Relaxed surfaces of CaBeSi2S6 (P4/nbm)

Miller indices refer to the conventional cell with roughly a = 7.1 Å, c = 16.6 Å. A slab's termination, or an adsorbate's site, needn't be the most stable one. Unless it was free, the lattice is the bulk crystal's, which may come from another functional.

A (102) slab (8 Be, 8 Ca, 48 S and 16 Si atoms), relaxed in r2SCAN+rVV10 with the first 40 atoms held:
80
Lattice="7.1299 0 0 0 21.8805 0 0 0 26.854" pbc="T T F"
S 1.135 4.295 11.147
S 5.986 15.223 11.147
Si 0 6.1 11.201
S 1.148 7.897 11.232
Be 0 16.992 11.16
Ca 3.565 17.007 11.172
S 5.982 18.773 11.177
S 2.422 10.784 12.034
S 4.7 21.723 12.021
Si 3.565 1.647 12.075
S 4.7 3.452 12.129
Si 3.565 12.587 12.075
S 2.422 14.39 12.116
S 1.148 17.277 12.918
Si 0 19.075 12.949
S 5.982 6.401 12.973
Be 0 8.182 12.99
Ca 3.565 8.168 12.978
S 5.986 9.952 13.003
S 1.135 20.879 13.003
S 2.43 1.972 13.851
Si 3.565 3.776 13.905
S 2.417 5.574 13.936
S 4.708 12.899 13.851
Ca 0 14.683 13.876
Be 3.565 14.669 13.864
S 4.713 16.45 13.881
S 1.143 8.461 14.738
S 5.994 19.399 14.725
S 5.994 1.128 14.833
Si 0 10.264 14.779
S 1.143 12.067 14.82
Si 0 21.204 14.779
S 2.417 14.954 15.622
S 4.713 4.078 15.677
Ca 0 5.844 15.682
Be 3.565 5.859 15.694
S 4.708 7.628 15.707
Si 3.565 16.751 15.653
S 2.43 18.556 15.707
S 0.933 21.75 7.253
S 1.27 3.495 7.652
Si 0.462 1.606 8.077
S 4.747 17.573 8.451
S 4.657 21.094 8.45
Ca 6.89 19.306 8.641
Be 3.854 19.227 8.758
S 0.845 12.974 9.001
S 6.038 2.14 9.365
Si 0.027 3.996 9.365
S 6.036 5.782 9.354
S 1.219 16.591 9.416
Si 0.362 14.723 9.793
S 2.375 19.582 10.184
Si 3.566 21.361 10.223
S 2.426 1.292 10.293
S 4.727 8.77 10.268
S 4.65 12.299 10.288
Ca 6.906 10.497 10.47
Be 3.86 10.444 10.597
Be 6.834 12.407 16.257
Ca 3.789 12.354 16.384
Si 7.129 1.49 16.631
S 6.044 10.552 16.566
S 5.967 14.081 16.586
S 1.139 21.559 16.561
S 1.19 3.269 16.67
Si 3.203 8.128 17.061
S 2.346 6.26 17.438
S 4.659 17.069 17.5
Si 3.538 18.855 17.489
S 4.657 20.711 17.489
S 2.72 9.877 17.853
Be 6.84 3.624 18.096
Ca 3.805 3.545 18.213
S 6.038 1.757 18.404
S 5.948 5.278 18.403
Si 3.103 21.245 18.777
S 2.295 19.356 19.202
S 2.632 1.101 19.601

A (110) slab (12 Be, 12 Ca, 72 S and 24 Si atoms), relaxed in r2SCAN+rVV10:
120
Lattice="10.0832 0 0 0 16.5956 0 0 0 30.1448" pbc="T T F"
Ca 5.043 2.675 8.151
Ca 0.002 13.92 8.151
S 7.463 4.011 8.308
S 2.442 6.823 8.341
S 7.483 9.773 8.341
S 2.421 12.584 8.308
S 2.614 1.349 8.414
S 7.656 15.247 8.414
S 9.077 6.861 9.758
S 4.035 9.734 9.758
Si 7.466 5.451 9.872
S 5.882 6.893 9.862
Si 2.457 8.312 9.877
Si 7.498 8.283 9.877
S 0.84 9.703 9.862
Si 2.424 11.145 9.872
Be 7.645 2.729 10.018
Be 2.448 2.761 10.026
S 0.856 4.103 10.008
Si 2.397 5.516 10.042
Si 7.438 11.079 10.042
S 5.898 12.493 10.008
Be 7.489 13.834 10.026
Be 2.604 13.867 10.018
Si 2.687 0.032 10.097
S 9.25 1.41 10.057
S 4.078 4.178 10.135
S 9.119 12.417 10.135
S 4.209 15.186 10.057
Si 7.729 16.564 10.097
S 6.045 1.312 10.197
S 1.003 15.283 10.197
S 7.553 4.161 11.574
S 2.449 7.001 11.562
S 7.491 9.595 11.562
S 2.512 12.435 11.574
S 2.575 1.452 11.674
S 7.617 15.144 11.674
Ca 0.015 2.787 12.523
Ca 5.056 13.809 12.523
Ca 5.075 2.786 12.603
Ca 0.033 13.81 12.603
S 2.543 4.131 13.449
S 7.585 12.465 13.449
S 7.593 1.396 13.457
S 7.606 6.887 13.461
S 2.564 9.708 13.461
S 2.551 15.199 13.457
Si 2.543 0 15.072
Si 7.585 0 15.072
S 0.931 1.399 15.072
S 4.158 1.402 15.072
Be 7.601 2.741 15.072
Be 2.538 2.761 15.072
S 5.978 4.114 15.072
S 9.221 4.105 15.072
Si 2.544 5.506 15.072
Si 7.606 5.492 15.072
S 0.944 6.914 15.072
S 4.156 6.902 15.072
Si 2.555 8.308 15.072
Si 7.597 8.288 15.072
S 5.986 9.682 15.072
S 9.198 9.694 15.072
Si 2.565 11.104 15.072
Si 7.585 11.09 15.072
S 0.936 12.482 15.072
S 4.179 12.491 15.072
Be 7.58 13.835 15.072
Be 2.559 13.854 15.072
S 5.973 15.196 15.072
S 9.2 15.193 15.072
S 7.593 1.396 16.687
S 2.543 4.131 16.695
S 7.606 6.887 16.683
S 2.564 9.708 16.683
S 7.585 12.465 16.695
S 2.551 15.199 16.687
Ca 5.075 2.786 17.542
Ca 0.033 13.81 17.542
Ca 0.015 2.787 17.621
Ca 5.056 13.809 17.621
S 2.575 1.452 18.471
S 7.617 15.144 18.471
S 7.553 4.161 18.571
S 2.449 7.001 18.582
S 7.491 9.595 18.582
S 2.512 12.435 18.571
S 6.045 1.312 19.948
S 1.003 15.283 19.948
Si 2.687 0.032 20.047
S 4.078 4.178 20.01
S 9.119 12.417 20.01
Si 7.729 16.564 20.047
S 9.25 1.41 20.088
Be 7.645 2.729 20.127
Be 2.448 2.761 20.119
S 0.856 4.103 20.137
Si 2.397 5.516 20.103
Si 7.438 11.079 20.103
S 5.898 12.493 20.137
Be 7.489 13.834 20.119
Be 2.604 13.867 20.127
S 4.209 15.186 20.088
Si 7.466 5.451 20.273
S 5.882 6.893 20.283
Si 2.457 8.312 20.268
Si 7.498 8.283 20.268
S 0.84 9.703 20.283
Si 2.424 11.145 20.273
S 9.077 6.861 20.387
S 4.035 9.734 20.387
S 2.614 1.349 21.731
S 7.656 15.247 21.731
S 7.463 4.011 21.837
S 2.442 6.823 21.804
S 7.483 9.773 21.804
S 2.421 12.584 21.837
Ca 5.043 2.675 21.994
Ca 0.002 13.92 21.994
